Relaxed point defects in NiPt2P6 (P-3)

Each is one defect in a periodic cell, named by the atoms that it adds and removes. Nearby atoms may have rearranged, and its site needn't be the most stable one. Unless it was free, the lattice is the bulk crystal's, which may come from another functional.

Ni in place of one P atom (Ni13P71Pt24, charge -1, atomic moments summing to 1.7 μB), loosely relaxed in r2SCAN:
108
Lattice="7.9884 0 -9.7585 -3.9942 6.9181 -9.7585 3.9942 6.9181 9.7585" pbc="T T T"
P 3.998 6.921 -15.729
P 4.005 6.914 -13.552
Pt 3.992 4.609 -12.96
Pt 2.011 8.071 -12.989
Pt 5.992 8.073 -12.969
P 1.101 6.291 -11.652
P 4.902 9.757 -11.654
P 6.002 4.722 -11.572
P 7.086 1.788 -10.907
P 2.872 5.246 -10.931
P -1.99 6.784 -10.926
P 5.998 6.805 -10.904
P 3.128 8.71 -10.943
P 6.865 12.182 -10.946
Ni 5.875 3.39 -9.762
Ni 0.018 6.906 -9.763
Ni 3.992 6.921 -9.762
Ni 2.02 10.366 -9.769
Ni 5.991 10.405 -9.767
Ni 7.981 4.601 -9.637
P 0 4.608 -9.285
P 3.991 11.529 -9.292
P 4.865 5.106 -8.607
P 2.007 7.052 -8.587
P 5.118 8.599 -8.587
P 5.967 2.19 -7.882
P 3.08 4.089 -7.871
P -1.084 7.535 -7.873
P 6.904 7.561 -7.887
P 2.002 9.116 -7.873
P 7.088 11.013 -7.872
P 7.986 4.603 -7.418
P 0.002 4.614 -7.118
P 3.996 11.533 -7.126
Pt 3.989 2.302 -6.551
Pt 7.991 2.302 -6.602
Pt 5.989 5.763 -6.605
Pt 0.006 9.22 -6.551
Pt 7.988 9.229 -6.55
Pt 5.989 12.684 -6.551
Pt -1.992 5.764 -6.54
Pt 1.992 5.766 -6.544
Pt 3.997 9.225 -6.549
P 3.995 6.91 -5.972
P 5.116 3.976 -5.262
P 8.869 7.419 -5.268
P -2.002 9.357 -5.266
P 4.874 0.514 -5.246
P 1.996 2.441 -5.231
P 0.881 7.429 -5.229
P 5.996 9.353 -5.246
P 1.112 10.888 -5.244
P 9.107 10.894 -5.229
P 6.888 2.951 -4.562
P 9.966 4.486 -4.561
P 7.107 6.386 -4.56
P -1.111 2.954 -4.502
P 1.987 4.483 -4.501
P -0.876 6.4 -4.498
P 2.878 9.862 -4.519
P 5.992 11.397 -4.518
P 3.111 13.327 -4.515
P 3.987 6.913 -3.793
Pt 1.997 1.157 -3.201
Pt 0.002 4.615 -3.159
Pt 3.997 4.611 -3.212
Pt 7.987 4.609 -3.229
Pt 1.997 8.074 -3.199
Pt 5.985 8.058 -3.23
Pt 9.982 8.07 -3.216
Pt -0.006 11.542 -3.233
Pt 3.993 11.53 -3.21
P 4.01 2.298 -2.643
P -0.005 9.243 -2.643
P 7.975 9.211 -2.644
P 5.998 4.709 -1.899
P 9.073 6.29 -1.9
P 4.894 9.74 -1.895
P 1.992 11.646 -1.895
P 0.897 2.838 -1.812
P 1.091 6.288 -1.815
P 2.89 5.237 -1.152
P 5.985 6.772 -1.184
P 3.113 8.717 -1.167
P 4.06 2.279 -0.481
P 7.932 9.186 -0.481
P 0.001 9.302 -0.479
Ni 2.116 3.394 -0.007
Ni 3.998 6.921 -0.002
Ni 7.971 6.904 -0.011
Ni 0 7.059 -0.011
Ni 1.998 10.404 -0.004
Ni 5.975 10.366 -0.003
Ni 0 13.833 -0.002
P 1.98 7.071 1.146
P 1.142 1.668 1.151
P 4.883 5.115 1.168
P 9.976 7.047 1.165
P 5.106 8.578 1.178
P 0.881 12.054 1.174
P 3.106 4.07 1.871
P 6.889 7.54 1.883
P 1.998 9.128 1.887
Pt 1.997 5.765 3.151
Pt 5.988 5.763 3.211
Pt 3.994 9.226 3.217
P 3.983 6.917 3.784
P 3.993 6.929 5.963

Ni in place of one P atom (Ni13P71Pt24, charge -2, atomic moments summing to 0.9 μB), loosely relaxed in r2SCAN:
108
Lattice="7.9884 0 -9.7585 -3.9942 6.9181 -9.7585 3.9942 6.9181 9.7585" pbc="T T T"
P 3.999 6.919 -15.729
P 4.008 6.913 -13.552
Pt 3.995 4.607 -12.959
Pt 2.014 8.068 -12.992
Pt 5.992 8.074 -12.97
P 1.102 6.29 -11.65
P 4.905 9.756 -11.653
P 6.002 4.72 -11.566
P 7.086 1.799 -10.899
P 2.872 5.241 -10.931
P -1.986 6.787 -10.924
P 6.006 6.805 -10.903
P 3.13 8.71 -10.944
P 6.866 12.184 -10.946
Ni 5.855 3.394 -9.762
Ni 0.022 6.904 -9.763
Ni 3.995 6.919 -9.763
Ni 2.024 10.36 -9.772
Ni 5.993 10.406 -9.768
Ni 7.975 4.576 -9.643
P -0.002 4.608 -9.288
P 3.992 11.528 -9.295
P 4.869 5.103 -8.606
P 2.007 7.05 -8.588
P 5.124 8.596 -8.586
P 5.97 2.195 -7.885
P 3.079 4.091 -7.872
P -1.083 7.538 -7.876
P 6.908 7.55 -7.891
P 2.002 9.115 -7.875
P 7.089 11.013 -7.874
P 7.98 4.6 -7.421
P 0 4.613 -7.12
P 3.997 11.533 -7.132
Pt 3.99 2.302 -6.551
Pt 7.988 2.3 -6.598
Pt 5.987 5.765 -6.599
Pt 0.006 9.224 -6.552
Pt 3.998 9.226 -6.551
Pt 7.987 9.226 -6.552
Pt -1.991 5.765 -6.537
Pt 1.991 5.767 -6.544
Pt 5.99 12.683 -6.55
P 3.994 6.911 -5.972
P 5.117 3.974 -5.261
P 8.869 7.42 -5.266
P -2.002 9.359 -5.267
P 4.874 0.514 -5.247
P 1.996 2.442 -5.232
P 0.879 7.429 -5.229
P 5.996 9.353 -5.248
P 1.114 10.89 -5.245
P 9.106 10.891 -5.23
P 6.888 2.951 -4.56
P 9.966 4.487 -4.561
P 7.107 6.387 -4.559
P -1.111 2.954 -4.502
P 1.988 4.482 -4.5
P -0.876 6.4 -4.496
P 2.877 9.863 -4.52
P 5.991 11.395 -4.518
P 3.112 13.328 -4.515
P 3.984 6.912 -3.793
Pt 1.999 1.159 -3.201
Pt 0.004 4.615 -3.158
Pt 3.997 4.61 -3.211
Pt 7.988 4.61 -3.228
Pt 1.994 8.074 -3.199
Pt 5.98 8.057 -3.234
Pt 9.982 8.073 -3.213
Pt -0.006 11.545 -3.235
Pt 3.993 11.531 -3.211
P 4.017 2.295 -2.638
P -0.006 9.245 -2.64
P 7.968 9.207 -2.64
P 5.996 4.707 -1.898
P 9.073 6.293 -1.898
P 4.891 9.74 -1.895
P 1.992 11.649 -1.895
P 0.904 2.844 -1.806
P 1.09 6.289 -1.815
P 2.884 5.237 -1.15
P 5.984 6.771 -1.184
P 3.108 8.719 -1.168
P 4.062 2.275 -0.473
P 7.926 9.187 -0.476
P 0.004 9.299 -0.474
Ni 0.003 0.001 0
Ni 2.133 3.4 -0.014
Ni 3.995 6.922 -0.004
Ni 7.968 6.904 -0.014
Ni 0.008 7.057 -0.017
Ni 1.997 10.408 -0.004
Ni 5.968 10.363 -0.003
P 1.975 7.068 1.144
P 1.146 1.682 1.151
P 4.882 5.113 1.167
P 9.975 7.051 1.165
P 5.104 8.579 1.177
P 0.882 12.056 1.175
P 3.101 4.073 1.867
P 6.889 7.542 1.88
P 1.999 9.126 1.885
Pt 1.994 5.765 3.151
Pt 5.989 5.764 3.21
Pt 3.993 9.226 3.218
P 3.982 6.917 3.785
P 3.994 6.932 5.964

Pt in place of one P atom (Ni12P71Pt25, charge +1), loosely relaxed in r2SCAN:
108
Lattice="7.9884 0 -9.7585 -3.9942 6.9181 -9.7585 3.9942 6.9181 9.7585" pbc="T T T"
P 3.999 6.923 -15.728
P 4 6.918 -13.552
Pt 3.987 4.619 -12.963
Pt 2.007 8.073 -12.978
Pt 5.987 8.076 -12.969
P 5.981 4.729 -11.581
P 1.097 6.294 -11.647
P 4.896 9.76 -11.65
P 7.087 1.757 -10.917
P 2.867 5.253 -10.927
P -1.994 6.772 -10.921
P 5.962 6.821 -10.921
P 3.123 8.712 -10.936
P 6.868 12.179 -10.933
Ni 5.842 3.366 -9.761
Ni 0.014 6.909 -9.753
Ni 3.987 6.925 -9.757
Ni 7.983 7.079 -9.761
Ni 2.018 10.372 -9.757
Ni 5.989 10.393 -9.756
Ni 7.989 13.824 -9.753
Pt 7.979 4.603 -9.579
P 0.005 4.606 -9.275
P 3.992 11.525 -9.278
P 4.842 5.111 -8.595
P 2.007 7.053 -8.576
P 5.11 8.605 -8.578
P 5.953 2.175 -7.867
P 3.072 4.081 -7.857
P -1.075 7.528 -7.856
P 6.897 7.586 -7.863
P 2.007 9.116 -7.861
P 7.088 11.013 -7.86
P 7.994 4.613 -7.309
P 0.004 4.61 -7.107
P 3.997 11.532 -7.11
Pt 7.992 2.307 -6.589
Pt 5.988 5.762 -6.591
Pt 3.984 2.301 -6.54
Pt -1.991 5.76 -6.537
Pt 1.992 5.763 -6.535
Pt 0.013 9.216 -6.543
Pt 3.997 9.227 -6.538
Pt 7.993 9.235 -6.538
Pt 5.994 12.682 -6.543
P 3.993 6.914 -5.967
P 5.115 3.974 -5.255
P 8.871 7.421 -5.258
P -1.998 9.356 -5.26
P 4.874 0.512 -5.239
P 1.995 2.437 -5.22
P 0.885 7.427 -5.222
P 5.998 9.355 -5.233
P 1.113 10.886 -5.232
P 9.109 10.897 -5.221
P 6.886 2.949 -4.547
P -1.11 2.952 -4.492
P 1.988 4.482 -4.492
P 9.972 4.485 -4.549
P -0.876 6.398 -4.495
P 7.107 6.389 -4.547
P 2.882 9.864 -4.511
P 5.989 11.4 -4.513
P 3.114 13.321 -4.509
P 3.997 6.917 -3.788
Pt 1.997 1.145 -3.199
Pt 4.004 4.615 -3.21
Pt 7.989 4.609 -3.226
Pt 2.009 8.071 -3.201
Pt 5.993 8.062 -3.216
Pt 9.985 8.061 -3.213
Pt -0.006 11.533 -3.217
Pt 3.996 11.53 -3.203
Pt 0.001 4.615 -3.15
P 4 2.301 -2.646
P 0.002 9.228 -2.648
P 7.988 9.22 -2.648
P 6.004 4.712 -1.892
P 9.074 6.285 -1.895
P 4.9 9.743 -1.891
P 1.996 11.637 -1.89
P 0.902 2.81 -1.831
P 1.114 6.298 -1.824
P 2.921 5.25 -1.16
P 5.99 6.774 -1.175
P 3.127 8.712 -1.166
P 4.067 2.277 -0.488
P 7.921 9.179 -0.486
P -0.005 9.302 -0.483
Ni 2.144 3.382 -0.002
Ni 4.009 6.923 0.005
Ni 7.976 6.903 -0.001
Ni 2 10.388 0.004
Ni 5.979 10.367 0.005
P 1.15 1.643 1.166
P 4.891 5.121 1.18
P 9.977 7.038 1.177
P 2.004 7.089 1.165
P 5.11 8.576 1.188
P 0.88 12.049 1.182
P 3.127 4.067 1.89
P 6.891 7.535 1.897
P 2 9.14 1.904
Pt 1.997 5.771 3.166
Pt 5.991 5.757 3.221
Pt 3.998 9.229 3.228
P 3.991 6.916 3.791
P 3.996 6.917 5.969

Pt in place of one P atom (Ni12P71Pt25, charge -1, atomic moments summing to 1.7 μB), loosely relaxed in r2SCAN:
108
Lattice="7.9884 0 -9.7585 -3.9942 6.9181 -9.7585 3.9942 6.9181 9.7585" pbc="T T T"
P 3.999 6.921 -15.733
P 4.002 6.917 -13.556
Pt 3.987 4.614 -12.966
Pt 2.009 8.071 -12.992
Pt 5.989 8.074 -12.971
P 1.098 6.29 -11.654
P 4.9 9.757 -11.656
P 5.976 4.725 -11.58
P 7.082 1.767 -10.917
P 2.867 5.245 -10.933
P -1.99 6.779 -10.928
P 5.98 6.817 -10.912
P 3.126 8.711 -10.945
P 6.865 12.181 -10.949
Ni 5.834 3.362 -9.771
Ni 0.017 6.903 -9.763
Ni 3.985 6.922 -9.762
Ni 2.022 10.364 -9.771
Ni 5.991 10.405 -9.769
Pt 7.979 4.612 -9.608
P 0 4.609 -9.285
P 3.992 11.528 -9.295
P 4.85 5.102 -8.605
P 2.005 7.049 -8.584
P 5.114 8.603 -8.588
P 5.961 2.179 -7.88
P 3.071 4.085 -7.868
P -1.079 7.528 -7.868
P 6.899 7.577 -7.882
P 2.003 9.115 -7.873
P 7.088 11.013 -7.874
P 7.99 4.613 -7.335
P 0.002 4.614 -7.116
P 3.997 11.534 -7.13
Pt 7.994 2.306 -6.599
Pt 5.989 5.763 -6.599
Pt 0.009 9.219 -6.551
Pt 3.997 9.227 -6.552
Pt 5.993 12.68 -6.551
Pt 3.987 2.3 -6.549
Pt -1.992 5.759 -6.538
Pt 1.989 5.765 -6.539
Pt 7.988 9.234 -6.548
P 3.992 6.913 -5.976
P 5.115 3.974 -5.263
P 8.868 7.422 -5.268
P -1.999 9.356 -5.265
P 4.875 0.51 -5.249
P 1.996 2.441 -5.228
P 0.88 7.428 -5.228
P 5.994 9.354 -5.247
P 1.115 10.889 -5.247
P 9.107 10.894 -5.225
P 6.886 2.948 -4.56
P 9.971 4.485 -4.556
P 7.107 6.391 -4.557
P -1.111 2.953 -4.496
P 1.987 4.483 -4.494
P -0.876 6.398 -4.494
P 2.88 9.865 -4.523
P 5.987 11.397 -4.52
P 3.114 13.322 -4.52
P 3.99 6.918 -3.797
Pt 2 1.149 -3.208
Pt 4.003 4.616 -3.216
Pt 7.986 4.61 -3.233
Pt 2.001 8.077 -3.206
Pt 5.986 8.058 -3.231
Pt 9.981 8.063 -3.22
Pt -0.003 11.542 -3.236
Pt 3.993 11.529 -3.213
Pt 0.001 4.614 -3.147
P 4.009 2.298 -2.648
P -0.004 9.243 -2.648
P 7.974 9.212 -2.648
P 6 4.71 -1.899
P 9.071 6.288 -1.901
P 4.894 9.741 -1.898
P 1.994 11.643 -1.898
P 0.906 2.81 -1.824
P 1.107 6.304 -1.819
P 2.911 5.245 -1.16
P 5.987 6.773 -1.185
P 3.115 8.72 -1.171
P 4.068 2.27 -0.485
P 7.917 9.183 -0.484
P 0.004 9.315 -0.483
Ni 2.153 3.371 -0.016
Ni 4.002 6.925 -0.002
Ni 7.969 6.903 -0.014
Ni 0 7.107 -0.015
Ni 1.999 10.406 -0.004
Ni 5.969 10.364 -0.004
Ni 0 13.826 -0.004
P 1.15 1.654 1.152
P 4.888 5.116 1.167
P 9.975 7.042 1.165
P 1.988 7.087 1.152
P 5.105 8.581 1.181
P 0.882 12.053 1.174
P 3.118 4.069 1.873
P 6.889 7.541 1.883
P 2.001 9.138 1.893
Pt 1.998 5.766 3.16
Pt 5.991 5.763 3.208
Pt 3.996 9.231 3.222
P 3.988 6.918 3.781
P 3.995 6.926 5.959

Pt in place of one P atom (Ni12P71Pt25, charge -2, atomic moments summing to 0.8 μB), loosely relaxed in r2SCAN:
108
Lattice="7.9884 0 -9.7585 -3.9942 6.9181 -9.7585 3.9942 6.9181 9.7585" pbc="T T T"
P 3.999 6.919 -15.734
P 4.003 6.916 -13.557
Pt 3.989 4.613 -12.965
Pt 2.012 8.068 -12.996
Pt 5.987 8.075 -12.972
P 1.098 6.291 -11.653
P 4.901 9.757 -11.654
P 5.975 4.725 -11.57
P 7.078 1.777 -10.905
P 2.865 5.241 -10.933
P -1.987 6.782 -10.926
P 5.984 6.818 -10.912
P 3.127 8.71 -10.946
P 6.865 12.183 -10.948
Ni 5.81 3.369 -9.773
Ni 0.019 6.9 -9.765
Ni 3.986 6.921 -9.764
Ni 2.027 10.358 -9.775
Ni 5.995 10.404 -9.768
Pt 7.974 4.585 -9.626
P -0.003 4.608 -9.287
P 3.994 11.527 -9.301
P 4.855 5.1 -8.609
P 2.003 7.046 -8.586
P 5.116 8.601 -8.588
P 5.962 2.186 -7.888
P 3.07 4.089 -7.87
P -1.077 7.529 -7.87
P 6.901 7.572 -7.884
P 2.002 9.114 -7.877
P 7.088 11.014 -7.874
P 7.988 4.608 -7.351
P -0.001 4.614 -7.117
P 3.998 11.533 -7.137
Pt 3.988 2.301 -6.551
Pt 7.992 2.304 -6.6
Pt 5.989 5.762 -6.598
Pt 0.01 9.222 -6.55
Pt 3.997 9.226 -6.554
Pt 5.992 12.679 -6.551
Pt -1.991 5.76 -6.534
Pt 1.988 5.765 -6.539
Pt 7.986 9.233 -6.549
P 3.992 6.911 -5.976
P 4.874 0.511 -5.251
P 5.115 3.972 -5.263
P 8.869 7.423 -5.266
P -1.999 9.358 -5.269
P 1.997 2.441 -5.228
P 0.879 7.428 -5.227
P 5.993 9.356 -5.248
P 1.117 10.891 -5.246
P 9.107 10.892 -5.224
P 6.886 2.948 -4.561
P 9.971 4.485 -4.557
P 7.107 6.391 -4.557
P -1.11 2.954 -4.493
P 1.988 4.482 -4.492
P -0.876 6.398 -4.491
P 2.88 9.864 -4.523
P 5.986 11.397 -4.52
P 3.114 13.324 -4.519
P 3.987 6.916 -3.797
Pt 2.001 1.151 -3.206
Pt 4.003 4.615 -3.214
Pt 7.987 4.611 -3.231
Pt 1.998 8.077 -3.205
Pt 5.982 8.058 -3.236
Pt 9.983 8.065 -3.216
Pt -0.004 11.543 -3.235
Pt 3.992 11.53 -3.214
Pt 0.002 4.614 -3.143
P 4.016 2.296 -2.642
P -0.005 9.243 -2.643
P 7.968 9.21 -2.643
P 5.999 4.708 -1.897
P 9.071 6.291 -1.899
P 4.893 9.741 -1.898
P 1.994 11.645 -1.895
P 0.912 2.814 -1.811
P 1.108 6.305 -1.816
P 2.907 5.244 -1.155
P 5.987 6.773 -1.185
P 3.112 8.722 -1.17
P 4.072 2.265 -0.476
P 7.911 9.186 -0.477
P 0.007 9.312 -0.477
Ni 2.175 3.377 -0.02
Ni 4.002 6.928 -0.002
Ni 7.967 6.903 -0.017
Ni 0.003 7.104 -0.017
Ni 1.998 10.408 -0.002
Ni 5.961 10.361 -0.005
Ni 0.002 13.828 -0.001
P 1.155 1.667 1.149
P 1.985 7.087 1.149
P 4.891 5.115 1.164
P 9.974 7.046 1.163
P 5.104 8.582 1.181
P 0.884 12.055 1.176
P 3.119 4.07 1.869
P 6.89 7.542 1.879
P 2.003 9.136 1.894
Pt 1.995 5.766 3.157
Pt 5.991 5.765 3.207
Pt 3.997 9.231 3.225
P 3.987 6.918 3.783
P 3.995 6.928 5.961

One P vacancy (Ni32P191Pt64, charge -3), relaxed in r2SCAN:
287
Lattice="-7.9884 -13.8363 0 -15.9768 0 0 0 0 -19.517" pbc="T T T"
Ni -17.954 -10.378 -19.513
Ni -13.983 -10.377 -19.513
Ni -19.966 -6.912 -19.511
Ni -15.975 -6.913 -19.511
Ni -11.99 -6.912 -19.513
Ni -17.971 -3.462 -19.511
Ni -13.983 -3.459 -19.511
Ni -9.993 -3.443 -19.513
Ni -5.99 -3.449 -19.513
Ni -15.975 -0.008 -19.511
Ni -11.974 -0.008 -19.514
Ni -7.987 0.001 -19.508
Ni -3.998 -0.012 -19.511
P -15.974 -9.215 -19.045
P -11.991 -2.305 -19.044
P -3.99 -2.309 -19.043
P -22.838 -12.16 -18.365
P -11.099 -8.724 -18.362
P -6.009 -6.782 -18.363
P -17.973 -13.695 -18.34
P -9.986 -13.708 -18.337
P -14.855 -12.175 -18.34
P -19.085 -8.715 -18.34
P -13.98 -6.777 -18.339
P -18.851 -5.257 -18.34
P -10.869 -5.247 -18.339
P -15.1 -1.799 -18.339
P -7.112 -1.797 -18.34
P -21.067 -13.209 -17.628
P -13.074 -13.213 -17.622
P -17.97 -11.634 -17.625
P -10.002 -11.644 -17.632
P -20.867 -9.761 -17.64
P -12.887 -9.74 -17.625
P -17.066 -6.287 -17.623
P -9.073 -6.268 -17.637
P -13.982 -4.717 -17.623
P -5.989 -4.722 -17.627
P -16.882 -2.832 -17.623
P -8.898 -2.824 -17.624
P -7.995 -9.229 -17.234
P -15.975 -9.22 -16.878
P -11.984 -2.305 -16.876
P -3.993 -2.307 -16.877
Pt -19.968 -11.529 -16.308
Pt -15.973 -11.529 -16.302
Pt -11.985 -11.531 -16.306
Pt -7.99 -11.532 -16.344
Pt -17.972 -8.068 -16.3
Pt -13.982 -8.064 -16.302
Pt -9.986 -8.071 -16.346
Pt -5.99 -8.07 -16.348
Pt -15.977 -4.612 -16.301
Pt -11.988 -4.611 -16.299
Pt -7.991 -4.608 -16.307
Pt -3.988 -4.612 -16.303
Pt -13.983 -1.157 -16.301
Pt -5.995 -1.155 -16.3
Pt -1.995 -1.158 -16.3
Pt -9.987 -1.149 -16.301
P -15.977 -13.834 -15.722
P -7.988 -13.832 -15.731
P -11.979 -6.919 -15.731
P -3.997 -6.918 -15.733
P -19.091 -13.323 -14.995
P -11.099 -13.324 -15
P -21.982 -11.39 -15.021
P -13.977 -11.395 -14.994
P -18.859 -9.866 -15.001
P -10.855 -9.855 -15.021
P -15.093 -6.404 -14.993
P -7.105 -6.423 -15.023
P -17.972 -4.482 -14.992
P -9.986 -4.479 -14.999
P -6.876 -2.95 -14.995
P -14.866 -2.948 -14.992
P -17.089 -10.885 -14.273
P -9.084 -10.877 -14.313
P -13.98 -9.353 -14.274
P -6.009 -9.347 -14.315
P -16.859 -7.429 -14.271
P -8.87 -7.449 -14.315
P -13.095 -3.968 -14.269
P -5.105 -3.97 -14.274
P -9.988 -2.438 -14.272
P -1.998 -2.44 -14.27
P -12.867 -0.511 -14.275
P -4.876 -0.511 -14.271
P -7.989 -13.833 -13.554
P -11.98 -6.918 -13.553
P -3.997 -6.919 -13.555
P -7.988 0 -13.543
Pt -21.969 -12.682 -12.974
Pt -17.974 -12.681 -12.966
Pt -13.98 -12.683 -12.965
Pt -9.981 -12.677 -12.979
Pt -19.977 -9.22 -12.979
Pt -15.976 -9.223 -12.962
Pt -11.979 -9.221 -12.973
Pt -7.988 -9.223 -12.981
Pt -17.974 -5.768 -12.963
Pt -13.977 -5.764 -12.964
Pt -9.982 -5.772 -12.979
Pt -5.993 -5.767 -12.976
Pt -15.978 -2.303 -12.963
Pt -11.982 -2.305 -12.962
Pt -7.99 -2.305 -12.964
Pt -3.995 -2.306 -12.962
P -19.976 -11.525 -12.397
P -11.978 -11.526 -12.396
P -15.977 -4.611 -12.385
P -7.989 -4.616 -12.396
P -7.083 -11.002 -11.653
P -9.981 -9.118 -11.652
P -6.9 -7.548 -11.654
P -15.071 -11.006 -11.641
P -17.979 -9.118 -11.645
P -14.884 -7.546 -11.642
P -11.072 -4.092 -11.645
P -3.091 -4.09 -11.642
P -13.98 -2.196 -11.641
P -5.992 -2.199 -11.641
P -10.891 -0.626 -11.643
P -2.902 -0.622 -11.646
P -16.855 -12.035 -10.925
P -8.865 -12.032 -10.934
P -13.098 -8.581 -10.928
P -5.118 -8.581 -10.934
P -17.975 -7.059 -10.927
P -9.981 -7.059 -10.935
P -12.857 -5.119 -10.926
P -4.876 -5.122 -10.931
P -9.109 -1.662 -10.924
P -1.121 -1.659 -10.926
P -13.979 -0.133 -10.93
P -5.989 -0.137 -10.926
P -19.973 -11.528 -10.227
P -11.976 -11.528 -10.225
P -15.975 -4.612 -10.218
P -7.986 -4.617 -10.226
Ni -19.972 -13.833 -9.756
Ni -15.976 -13.835 -9.753
Ni -11.981 -13.833 -9.756
Ni -7.989 -13.832 -9.757
Ni -17.976 -10.376 -9.756
Ni -13.977 -10.375 -9.756
Ni -9.983 -10.375 -9.758
Ni -5.994 -10.375 -9.758
Ni -15.977 -6.918 -9.755
Ni -11.979 -6.918 -9.757
Ni -7.988 -6.92 -9.759
Ni -3.997 -6.919 -9.757
Ni -13.978 -3.457 -9.755
Ni -9.984 -3.46 -9.756
Ni -5.992 -3.461 -9.756
Ni -1.999 -3.458 -9.755
P -15.978 -9.221 -9.291
P -7.99 -9.222 -9.291
P -11.984 -2.304 -9.292
P -3.996 -2.304 -9.292
P -17.976 -13.696 -8.585
P -9.985 -13.695 -8.585
P -22.847 -12.17 -8.586
P -14.854 -12.171 -8.586
P -19.096 -8.716 -8.585
P -11.1 -8.716 -8.585
P -13.979 -6.779 -8.585
P -5.993 -6.782 -8.584
P -18.853 -5.255 -8.586
P -10.86 -5.256 -8.586
P -15.098 -1.796 -8.586
P -7.109 -1.799 -8.586
P -21.064 -13.204 -7.868
P -13.071 -13.205 -7.868
P -17.976 -11.634 -7.869
P -9.983 -11.634 -7.869
P -20.879 -9.746 -7.869
P -12.885 -9.745 -7.868
P -17.069 -6.289 -7.868
P -9.078 -6.291 -7.868
P -13.978 -4.718 -7.87
P -5.991 -4.721 -7.869
P -16.882 -2.827 -7.869
P -8.893 -2.83 -7.869
P -15.976 -9.221 -7.122
P -7.988 -9.223 -7.12
P -11.983 -2.305 -7.123
P -3.992 -2.306 -7.122
Pt -19.974 -11.527 -6.543
Pt -15.976 -11.529 -6.546
Pt -11.98 -11.527 -6.543
Pt -7.987 -11.528 -6.54
Pt -17.977 -8.07 -6.542
Pt -13.977 -8.067 -6.543
Pt -9.984 -8.07 -6.538
Pt -5.993 -8.069 -6.539
Pt -15.977 -4.611 -6.548
Pt -11.98 -4.613 -6.544
Pt -7.988 -4.613 -6.544
Pt -3.994 -4.615 -6.543
Pt -13.982 -1.151 -6.543
Pt -9.986 -1.151 -6.547
Pt -5.99 -1.153 -6.545
Pt -1.995 -1.15 -6.543
P -15.976 -13.834 -5.971
P -7.988 -13.832 -5.96
P -11.98 -6.917 -5.96
P -3.997 -6.918 -5.958
P -19.09 -13.322 -5.236
P -11.098 -13.322 -5.234
P -21.969 -11.394 -5.225
P -13.975 -11.394 -5.235
P -18.862 -9.865 -5.233
P -10.865 -9.864 -5.226
P -15.094 -6.405 -5.237
P -7.107 -6.409 -5.226
P -17.973 -4.48 -5.236
P -9.982 -4.479 -5.234
P -6.876 -2.951 -5.235
P -14.865 -2.947 -5.237
P -17.089 -10.883 -4.514
P -9.095 -10.884 -4.501
P -13.974 -9.354 -4.509
P -5.996 -9.353 -4.5
P -16.859 -7.429 -4.513
P -8.871 -7.432 -4.499
P -13.094 -3.967 -4.514
P -5.109 -3.975 -4.508
P -9.987 -2.436 -4.515
P -1.998 -2.438 -4.514
P -12.868 -0.505 -4.508
P -4.874 -0.512 -4.513
P -7.985 -13.83 -3.778
P -11.977 -6.92 -3.779
P -4 -6.92 -3.776
P -7.988 0.001 -3.793
Pt -21.969 -12.679 -3.188
Pt -17.965 -12.684 -3.211
Pt -13.983 -12.686 -3.207
Pt -9.983 -12.682 -3.201
Pt -19.972 -9.222 -3.197
Pt -15.974 -9.223 -3.204
Pt -11.977 -9.222 -3.19
Pt -7.989 -9.222 -3.18
Pt -17.974 -5.768 -3.205
Pt -13.976 -5.762 -3.207
Pt -9.986 -5.762 -3.199
Pt -5.994 -5.767 -3.189
Pt -15.978 -2.303 -3.205
Pt -11.983 -2.303 -3.204
Pt -7.988 -2.297 -3.208
Pt -3.994 -2.308 -3.204
P -19.964 -11.532 -2.619
P -11.981 -11.529 -2.621
P -15.977 -4.611 -2.632
P -7.99 -4.606 -2.62
P -15.071 -11.005 -1.883
P -17.971 -9.116 -1.878
P -14.885 -7.543 -1.882
P -11.08 -4.085 -1.879
P -3.089 -4.09 -1.881
P -13.981 -2.198 -1.88
P -5.989 -2.197 -1.882
P -10.891 -0.629 -1.883
P -2.901 -0.632 -1.88
P -7.089 -10.985 -1.827
P -9.966 -9.117 -1.831
P -6.911 -7.56 -1.828
P -16.849 -12.038 -1.165
P -13.102 -8.574 -1.161
P -17.973 -7.054 -1.164
P -12.862 -5.116 -1.164
P -4.872 -5.12 -1.16
P -9.108 -1.656 -1.163
P -1.119 -1.665 -1.163
P -13.98 -0.139 -1.16
P -5.994 -0.14 -1.166
P -8.875 -12.033 -1.142
P -5.116 -8.592 -1.137
P -9.975 -7.047 -1.143
P -19.91 -11.555 -0.452
P -12.028 -11.568 -0.457
P -15.975 -4.612 -0.464
P -7.996 -4.547 -0.454
Ni -21.86 -10.434 -0.004
Ni -10.081 -10.437 0.001
Ni -7.996 -6.791 -0.006
